Relaxed structures: Sc2AlBi3

In Sc2AlBi3, every Al atom was replaced by Ga, In or Tl. Each began in the structure of Sc2AlBi3, and the atoms and the lattice relaxed within its symmetry.

Sc2AlBi3 (P-6m2), unstable to distortion according to a learned potential, relaxed in r2SCAN+rVV10 (VASP):
{"group": "P-6m2", "cell": {"a": 4.279, "c": 10.295}, "sites": [["Al", "1f", "2/3", "1/3", 0.5], ["Bi", "1a", 0, 0, 0], ["Bi", "2h", "1/3", "2/3", 0.332], ["Sc", "2i", "2/3", "1/3", 0.1703]]}

Sc2TlBi3 (P-6m2), unstable to distortion according to a learned potential, relaxed in r2SCAN+rVV10 (VASP):
{"group": "P-6m2", "cell": {"a": 4.541, "c": 10.101}, "sites": [["Bi", "1a", 0, 0, 0], ["Bi", "2h", "1/3", "2/3", 0.3017], ["Sc", "2i", "2/3", "1/3", 0.1699], ["Tl", "1f", "2/3", "1/3", 0.5]]}

Sc2GaBi3 (P-6m2), held on the lattice of Sc2AlBi3, relaxed in PBE (VASP):
{"group": "P-6m2", "cell": {"a": 4.356, "c": 10.184}, "sites": [["Bi", "1a", 0, 0, 0], ["Bi", "2h", "1/3", "2/3", 0.3283], ["Ga", "1f", "2/3", "1/3", 0.5], ["Sc", "2i", "2/3", "1/3", 0.1733]]}
